Relaxed surfaces of WTa4Ge3 (I4/mcm)

Miller indices refer to the conventional cell with roughly a = 10.1 Å, c = 5.1 Å. A slab's termination, or an adsorbate's site, needn't be the most stable one. Unless it was free, the lattice is the bulk crystal's, which may come from another functional.

A (101) slab (18 Ge, 24 Ta and 6 W atoms), relaxed in r2SCAN:
48
Lattice="7.5536 0 0 0.8648 7.5039 0 0 0 27.8873" pbc="T T F"
Ta 3.706 0.278 7.909
Ge 1.246 1.16 7.889
Ge 8.06 4.922 7.96
Ge 5.226 2.385 8.339
Ta 2.788 3.372 8.321
W 5.472 5.151 8.281
Ta 7.286 7.39 8.584
Ta 2.669 6.122 9.08
Ta 7.457 2.864 9.643
Ta 2.851 1.53 10.341
Ge 5.004 6.691 10.324
Ge 0.503 0.403 10.524
W 4.655 4.081 10.452
Ta 7.427 5.587 10.688
Ge 2 3.979 10.946
Ta 5.588 1.245 11.216
Ta 2.849 6.239 12.074
Ge 6.433 3.497 12.382
Ta 0.988 1.91 12.713
W 3.8 3.378 12.805
Ge 7.968 7.141 12.79
Ta 5.546 5.962 12.947
Ge 3.352 0.771 13.151
Ta 1.002 4.596 13.61
Ta 5.687 1.367 14.277
Ge 3.337 5.191 14.736
Ta 1.142 0.001 14.94
W 2.889 2.584 15.082
Ge 7.139 6.325 15.097
Ta 5.701 4.052 15.175
Ge 7.809 2.465 15.505
Ta 4.704 7.228 15.814
Ta 1.1 4.717 16.672
Ge 4.689 1.983 16.941
Ta 6.816 0.375 17.199
W 2.034 1.881 17.435
Ge 6.186 5.56 17.363
Ta 3.838 4.433 17.546
Ge 2.549 6.775 17.563
Ta 6.786 3.098 18.245
Ta 4.885 7.344 18.807
Ta 7.822 6.077 19.304
Ge 1.463 3.577 19.548
W 1.217 0.811 19.607
Ta 3.901 2.59 19.567
Ge 6.182 1.04 19.927
Ge 5.443 4.802 19.998
Ta 2.983 5.684 19.979

A (001) slab (24 Ge, 32 Ta and 8 W atoms), relaxed in r2SCAN:
64
Lattice="10.0523 0 0 0 10.0523 0 0 0 25.1233" pbc="T T F"
Ge 5.026 5.026 7.455
W 0 5.026 7.726
Ge 8.31 3.208 8.467
Ge 1.742 6.844 8.467
Ge 3.323 1.741 8.661
Ge 6.729 8.312 8.661
Ta 2.703 4.407 8.789
Ta 7.349 5.645 8.789
Ta 7.7 0.665 8.93
Ta 0.72 2.403 8.896
Ta 5.719 2.807 8.891
Ta 4.334 7.246 8.891
Ta 9.332 7.65 8.896
Ta 2.353 9.387 8.93
Ge 0 0 9.707
W 5.026 0 9.724
Ge 5.026 5.026 10.026
W 0 5.026 10.072
Ta 2.197 0.76 11.256
Ge 6.675 1.65 11.273
Ta 9.31 2.226 11.28
Ta 4.252 2.787 11.284
Ge 1.65 3.398 11.341
Ta 7.29 4.25 11.299
Ta 2.763 5.802 11.299
Ge 8.402 6.654 11.341
Ta 5.8 7.265 11.284
Ta 0.743 7.826 11.28
Ge 3.378 8.403 11.273
Ta 7.855 9.292 11.256
W 5.026 0 12.4
Ge 0 0 12.518
Ge 5.026 5.026 12.606
W 0 5.026 12.723
Ta 7.789 0.776 13.824
Ge 3.376 1.628 13.783
Ta 0.774 2.239 13.839
Ta 5.769 2.8 13.843
Ta 4.283 7.252 13.843
Ta 9.278 7.814 13.839
Ge 6.676 8.424 13.783
Ta 2.264 9.277 13.824
Ge 8.404 3.376 13.85
Ta 2.829 4.266 13.868
Ta 7.223 5.786 13.868
Ge 1.649 6.676 13.85
Ge 0 0 15.098
W 5.026 0 15.051
W 0 5.026 15.4
Ge 5.026 5.026 15.416
Ta 9.36 2.219 16.232
Ta 4.306 2.623 16.227
Ta 7.379 4.361 16.193
Ta 2.673 5.692 16.193
Ta 5.746 7.429 16.227
Ta 0.692 7.833 16.232
Ta 2.323 0.619 16.335
Ta 7.729 9.433 16.335
Ge 1.703 3.285 16.462
Ge 8.35 6.767 16.462
Ge 6.768 1.818 16.657
Ge 3.284 8.234 16.657
W 5.026 0 17.397
Ge 0 0 17.668

A (110) slab (24 Ge, 32 Ta and 8 W atoms), relaxed in r2SCAN:
64
Lattice="7.5536 0 0 -3.4592 9.6203 0 0 0 29.1161" pbc="T T F"
Ge -0.375 1.206 7.464
Ge -2.962 8.432 7.47
Ge 3.393 1.19 8.484
Ge 1.566 6.016 8.469
Ta 1.06 3.139 8.601
Ta -0.593 7.93 8.581
Ta 2.125 8.908 8.594
Ta 3.674 4.039 8.687
Ta 5.702 2.119 9.526
Ta 3.989 6.795 9.523
Ta 1.066 0.386 9.642
Ta -0.776 5.179 9.608
W 3.8 0.017 11.011
W 2.913 2.394 11.011
Ge 0.258 2.812 11.021
Ge 4.669 4.398 11.027
W 2.03 4.82 10.991
W 1.19 7.214 10.992
Ge -1.462 7.629 10.993
Ge 2.997 9.218 10.991
Ta 1.003 0.353 12.445
Ta 5.681 2.048 12.413
Ta -0.742 5.175 12.416
Ta 3.963 6.85 12.405
Ge 3.342 1.204 13.381
Ge 1.616 6.012 13.354
Ta 1.135 3.133 13.497
Ta 3.818 4.091 13.502
Ta -0.591 7.929 13.483
Ta 2.1 8.9 13.466
Ge 7.117 1.211 14.558
Ge 6.255 3.607 14.558
Ge -2.16 6.013 14.558
Ge -3.023 8.41 14.558
Ta 1.995 0.72 15.65
Ta 4.686 1.692 15.633
Ta 0.277 5.53 15.614
Ta 2.959 6.487 15.619
Ge 0.752 8.417 15.735
Ge 2.478 3.608 15.762
Ta 0.131 2.77 16.711
Ta 4.836 4.446 16.7
Ta -1.587 7.573 16.703
Ta 3.092 9.268 16.671
Ge 1.098 0.402 18.125
Ge 5.556 1.991 18.123
W 2.904 2.407 18.124
W 2.064 4.801 18.125
Ge -0.575 5.223 18.089
Ge 3.836 6.809 18.095
W 1.181 7.226 18.105
W 0.295 9.603 18.105
Ta 4.871 4.442 19.508
Ta 3.028 9.234 19.474
Ta 0.106 2.825 19.593
Ta -1.608 7.501 19.59
Ta 0.421 5.581 20.429
Ta 1.969 0.712 20.523
Ta 4.688 1.69 20.535
Ta 3.034 6.481 20.516
Ge 2.528 3.604 20.647
Ge 0.702 8.43 20.632
Ge 7.056 1.189 21.646
Ge 4.47 8.414 21.652

A (211) slab (24 Ge, 32 Ta and 8 W atoms), relaxed in r2SCAN:
64
Lattice="7.5536 0 0 -2.5944 10.1284 0 0 0 28.3968" pbc="T T F"
Ge 3.302 5.194 7.511
Ta 1.125 3.767 7.838
Ge 6.325 2.453 8.024
Ge -1.14 7.519 8.06
W 3.734 2.277 8.415
Ta 5.681 5.031 8.726
Ta 1.148 6.395 8.79
Ta 0.212 9.795 9.022
Ta 3.832 7.093 9.412
Ta 5.495 0.44 9.622
Ta 0.948 1.771 9.606
Ge -2.288 9.278 9.571
W 2.921 4.147 9.965
Ge 0.236 4.53 10.335
Ge 1.673 8.391 10.712
Ta 5.669 2.987 10.779
Ge 3.292 1.729 10.922
Ta -0.788 7.252 10.877
Ge 4.71 5.615 11.381
Ge 7.137 0.833 11.678
W 2.075 5.913 11.664
Ta -0.621 9.847 11.997
Ta 3.997 8.379 12.062
Ta 1.135 2.994 12.305
Ta 4.703 0.425 12.738
Ta 3.804 3.666 12.975
Ta -0.741 5.207 12.961
W 1.169 7.667 13.294
Ge 6.247 2.559 13.354
Ge -1.465 7.961 13.659
Ta 3.977 6.389 14.092
Ge 2.484 1.675 14.184
Ge 1.611 5.179 14.213
Ta 0.117 0.464 14.305
Ge 2.966 9.021 14.738
Ge 5.401 4.295 15.042
W 0.331 9.314 15.102
Ta 4.835 1.646 15.435
Ta 0.291 3.187 15.422
Ta -0.609 6.428 15.658
Ta 2.96 3.859 16.092
Ta 5.056 8.603 16.335
Ta 2.121 7.135 16.4
W 2.019 0.94 16.732
Ge 4.511 6.02 16.719
Ge 6.938 1.238 17.016
Ge 0.802 5.125 17.475
Ta 2.288 9.729 17.52
Ta 5.979 3.866 17.618
Ge -0.173 8.591 17.685
Ge 3.858 2.323 18.062
W 1.173 2.706 18.432
Ta 3.146 5.082 18.791
Ta -1.401 6.413 18.775
Ge 3.788 7.704 18.826
Ta -2.332 9.889 18.985
Ta 1.288 7.186 19.375
Ta 2.947 0.459 19.607
Ta 5.968 1.822 19.67
W 0.36 4.576 19.982
Ge 2.641 9.463 20.336
Ge 5.323 4.4 20.373
Ta 2.969 3.087 20.559
Ge 0.793 1.659 20.886

A (112) slab (30 Ge, 40 Ta and 10 W atoms), relaxed in r2SCAN:
80
Lattice="7.5536 0 0 0 14.2161 0 0 0 26.9254" pbc="T T F"
W 6.189 3.554 7.753
Ge 2.946 10.662 7.899
Ta 2.654 2.106 8.15
Ta 2.654 5.002 8.15
Ge 1.187 7.201 8.312
Ge 1.187 14.123 8.312
Ge 5.11 1.135 8.45
Ge 5.11 5.973 8.45
Ta 3.613 8.2 8.444
Ta 3.613 13.124 8.444
Ta 7.471 2.052 9.422
Ta 7.471 5.056 9.422
Ta 6.397 8.196 9.384
Ge 7.268 10.662 9.434
Ta 6.397 13.128 9.384
W 4.585 3.554 9.662
W 4.744 10.662 9.763
Ta 1.82 9.214 10.208
Ta 1.82 12.11 10.208
Ge 1.935 3.554 10.415
Ta 2.859 1.039 10.558
Ta 2.859 6.069 10.558
Ge 0.495 0.026 11.054
Ge 0.495 7.082 11.054
Ge 4.189 8.344 11.107
Ge 4.189 12.98 11.107
Ta 5.577 1.036 11.497
Ta 5.577 6.072 11.497
Ge 6.408 3.554 11.785
Ta 6.571 9.227 11.953
Ta 6.571 12.098 11.953
W 3.811 3.554 12.279
W 3.793 10.662 12.253
Ge 1.162 10.662 12.626
Ta 0.978 2.147 12.685
Ta 0.978 4.961 12.685
Ta 2.001 8.157 13.013
Ta 2.001 13.167 13.013
Ge 7.121 0.018 13.463
Ge 3.344 1.207 13.463
Ge 3.344 5.901 13.463
Ge 7.121 7.09 13.463
Ta 4.688 8.157 13.912
Ta 4.688 13.167 13.912
Ta 5.711 2.147 14.24
Ta 5.711 4.961 14.24
Ge 5.527 10.662 14.299
W 2.878 3.554 14.646
W 2.896 10.662 14.673
Ta 0.117 9.227 14.972
Ta 0.117 12.098 14.972
Ge 0.281 3.554 15.14
Ta 1.112 1.036 15.429
Ta 1.112 6.072 15.429
Ge 2.499 8.344 15.818
Ge 2.499 12.98 15.818
Ge 6.194 0.026 15.871
Ge 6.194 7.082 15.871
Ta 3.829 1.039 16.368
Ta 3.829 6.069 16.368
Ge 4.754 3.554 16.51
Ta 4.869 9.214 16.718
Ta 4.869 12.11 16.718
W 1.945 10.662 17.162
W 2.103 3.554 17.264
Ta 6.771 2.052 17.503
Ta 6.771 5.056 17.503
Ta 0.292 8.196 17.541
Ge 6.974 10.662 17.492
Ta 0.292 13.128 17.541
Ge 1.579 1.135 18.476
Ge 1.579 5.973 18.476
Ta 3.076 8.2 18.481
Ta 3.076 13.124 18.481
Ge 5.502 7.201 18.613
Ge 5.502 14.123 18.613
Ta 4.034 2.106 18.776
Ta 4.034 5.002 18.776
Ge 3.742 10.662 19.026
W 0.5 3.554 19.172

A (321) slab (30 Ge, 40 Ta and 10 W atoms), relaxed in r2SCAN:
80
Lattice="7.5536 0 0 3.2297 13.9691 0 0 0 26.3147" pbc="T T F"
Ge 6.318 6.465 7.442
Ge 3.241 4.261 7.523
Ge 8.571 11.173 7.58
Ge 1.995 0.086 7.73
Ge 5.195 8.699 7.948
Ta 5.928 11.313 7.942
Ta 1.092 2.809 8.042
Ta 7.751 8.717 7.978
W 7.792 13.458 8.177
Ge 6.303 1.517 8.409
Ta 8.671 5.714 8.426
Ta 2.922 9.76 8.568
Ta 5.645 4.252 8.69
Ta 3.04 12.678 8.727
W 3.72 1.811 8.916
Ta 3.782 6.586 8.852
Ge 9.206 8.018 9.965
Ge 4.652 10.827 10.113
W 2.874 3.847 10.164
Ta 6.73 7.06 10.213
Ta 6.092 13.1 10.173
Ta 0.935 1.406 10.271
Ge 7.762 4.231 10.329
Ta 7.069 9.85 10.558
Ta 8.811 13.907 10.644
Ta 5.665 2.834 11.112
Ge 4.694 5.575 11.094
Ta 4.013 8.435 11.114
Ta 9.699 10.73 11.225
Ge 3.666 12.916 11.313
W 2.041 5.893 11.394
Ge 3.316 1.631 11.533
Ge 7.488 12.231 12.235
W 8.718 8.007 12.541
Ge 7.135 1.039 12.563
Ta 1.128 3.265 12.632
Ta 6.805 5.571 12.738
Ge 6.115 8.438 12.743
Ta 5.086 11.137 12.747
Ta 3.82 4.084 13.099
Ta 2.004 0.057 13.216
Ta 3.968 6.973 13.568
Ge 2.939 9.672 13.572
Ta 9.802 12.539 13.577
Ta 4.696 0.875 13.683
Ge 6.243 3.102 13.752
W 7.89 10.103 13.773
Ge 1.565 5.878 14.079
Ge 2.509 2.51 14.781
W 7.013 12.217 14.921
Ge 5.388 5.194 15.002
Ta 6.908 7.38 15.09
Ta 7.713 1.307 15.203
Ta 5.041 9.675 15.201
Ge 4.36 12.535 15.22
Ta 7.796 4.203 15.67
Ta 1.984 8.26 15.757
Ta 4.889 2.734 16.044
Ge 8.846 13.879 15.986
Ta 2.962 5.01 16.141
Ta 9.878 11.05 16.101
W 2.95 0.294 16.151
Ge 4.402 7.283 16.202
Ge 7.401 10.092 16.35
W 2.104 2.33 17.399
Ta 5.272 11.524 17.463
Ta 6.014 5.432 17.588
Ta 3.409 13.858 17.625
Ta 6.131 8.349 17.747
Ge 7.075 2.624 17.906
Ta 7.936 12.396 17.889
W 1.262 4.652 18.137
Ta 4.732 1.332 18.273
Ta 8.856 9.393 18.336
Ta 3.126 6.797 18.373
Ge 3.859 9.411 18.367
Ge 3.829 4.054 18.584
Ge 8.036 6.937 18.734
Ge 5.813 13.849 18.792
Ge 2.735 11.645 18.872

A (111) slab (30 Ge, 40 Ta and 10 W atoms), relaxed in r2SCAN:
80
Lattice="11.2773 0 0 -2.317 11.0368 0 0 0 25.275" pbc="T T F"
Ge 5.217 6.542 7.618
Ge 0.591 8.597 8.125
Ge 4.218 10.341 8.106
Ge 7.324 3.165 8.169
Ta 0.551 5.894 8.228
Ta 9.846 3.99 8.345
Ta 1.603 0.028 8.527
Ta 4.618 4.111 8.527
W 6.478 8.564 8.54
W 1.742 3.266 8.57
Ge 3.727 1.583 8.732
Ta 3.228 8.018 8.717
Ta 8.504 0.823 8.801
Ta 7.389 5.805 9.014
Ta 9.226 8.121 8.969
Ge -0.327 1.775 9.116
Ge 2.607 5.526 9.687
Ta 6.122 1.432 10.04
Ta 1.983 10.255 9.981
Ge 9.782 5.827 10.264
Ta 8.181 10.388 10.25
Ta 4.974 6.489 10.418
Ge -0.499 9.56 10.549
W 5.13 9.579 10.49
W 0.549 4.025 10.621
Ge 6.24 4.042 10.572
Ta 0.706 7.222 10.747
Ta 8.801 3.395 10.761
Ta 1.778 1.275 10.922
Ge 7.143 7.975 10.989
Ta 3.646 3.487 11.056
Ge 8.304 0.877 11.549
Ge 3 8.3 11.558
Ge 4.164 1.15 12.171
Ta 7.638 5.68 12.228
Ta 9.475 7.872 12.194
Ta 10.634 1.938 12.422
Ta 2.476 5.805 12.458
Ge -1.755 10.562 12.578
W 3.945 10.557 12.586
W -0.623 5.058 12.689
Ge 5.077 5.053 12.697
Ta 0.845 9.809 12.817
Ta 6.282 2.64 12.853
Ta 6.961 9.934 13.047
Ge 1.475 3.428 13.104
Ta 5.124 7.742 13.081
Ge 8.612 3.701 13.726
Ge 0.322 7.315 13.717
Ta 1.993 1.091 14.219
Ge 7.456 7.64 14.286
Ta 3.861 3.303 14.353
Ta 8.115 1.183 14.514
Ta 2.616 8.392 14.528
Ge 10.676 0.536 14.703
W 5.089 0.552 14.654
Ge 3.821 6.055 14.726
W 9.469 6.036 14.785
Ta -1.653 9.125 14.857
Ta 6.418 5.227 15.025
Ge 4.817 9.788 15.011
Ta -0.484 3.146 15.235
Ta 1.339 5.359 15.294
Ge 0.715 10.089 15.588
Ge 5.966 2.802 16.159
Ta 5.373 7.493 16.306
Ta 7.21 9.809 16.261
Ge 1.912 2.995 16.543
Ta 8.412 3.755 16.474
Ta 0.093 7.597 16.558
Ta 1.021 0.467 16.748
W 3.897 1.312 16.705
Ta 4.035 4.55 16.748
W 8.122 7.051 16.735
Ta 7.07 0.588 16.93
Ta 2.771 9.721 17.047
Ge 9.592 1.413 17.106
Ge -0.897 5.273 17.169
Ge 2.731 7.018 17.15
Ge -1.895 9.072 17.657

A (411) slab (30 Ge, 40 Ta and 10 W atoms), relaxed in r2SCAN:
80
Lattice="10.4554 0 0 1.0838 11.2251 0 0 0 25.1332" pbc="T T F"
Ge 7.689 6.371 7.423
Ta 2.86 8.174 7.738
Ge 10.772 8.916 7.734
W 7.192 0.648 7.921
Ge 9.53 1.669 7.965
Ge 2.823 1.713 8.096
Ge 5.629 7.872 8.098
Ta 7.739 3.802 8.226
Ta 5.173 5.222 8.171
Ta 5.493 10.635 8.235
Ta 0.74 3.695 8.323
Ge 2.4 5.721 8.412
Ta 8.034 9.024 8.419
Ta 2.24 10.847 8.399
W 5.399 2.166 8.804
Ta 10.051 6.394 8.754
Ta 10.049 10.743 9.674
W 3.432 3.631 9.772
Ge 3.938 9.22 9.816
Ta 1.538 8.021 10.131
Ge 6.131 0.044 10.156
Ta 7.349 6.493 10.203
Ta 0.691 1.927 10.279
Ge 9.347 4.363 10.298
Ta 7.888 2.117 10.437
Ge 5.933 4.253 10.418
Ta 4.168 6.595 10.383
Ta 3.316 0.547 10.581
Ge 9.155 8.398 10.71
W 1.494 4.94 10.863
Ta 6.275 8.974 10.98
Ge 2.012 10.518 10.958
Ta 5.26 2.144 11.88
Ge 9.519 0.681 12.033
W 10.076 6.259 12.039
Ge 2.407 2.812 12.145
Ta 7.463 4.672 12.498
Ge 2.16 6.932 12.52
Ta 3.669 9.112 12.508
Ta 8.249 10.628 12.461
Ta 4.122 4.803 12.625
Ge 5.63 6.982 12.613
Ta 10.783 9.243 12.635
Ta 9.997 3.287 12.672
Ge 5.384 11.103 12.988
Ge 7.643 2.009 13.1
W 8.17 7.656 13.094
Ta 1.446 0.546 13.254
Ge 5.778 3.396 14.175
Ta 1.515 4.941 14.153
W 6.296 8.975 14.27
Ge 9.091 5.516 14.423
Ta 3.39 2.143 14.553
Ta 9.274 0.573 14.696
Ge 1.857 9.662 14.715
Ta 3.623 7.32 14.75
Ge 8.899 9.552 14.835
Ta 6.016 0.763 14.854
Ta 10.897 7.422 14.93
Ge 0.575 2.646 14.977
Ta 6.252 5.894 15.002
Ge 3.853 4.695 15.317
W 4.358 10.283 15.361
Ta 8.197 3.172 15.459
W 1.308 0.524 16.329
Ta 8.195 7.521 16.38
Ta 5.551 3.067 16.734
Ta 10.212 4.891 16.714
Ge 5.391 8.194 16.721
Ta 7.05 10.22 16.81
Ta 2.297 3.28 16.898
Ta 10.507 10.113 16.907
Ge 3.884 0.976 17.037
Ge 2.162 6.042 17.035
Ta 2.617 8.693 16.963
Ge 7.632 1.021 17.168
W 9.97 2.042 17.212
Ge 7.474 4.999 17.4
Ta 4.931 5.741 17.395
Ge 10.557 7.544 17.71
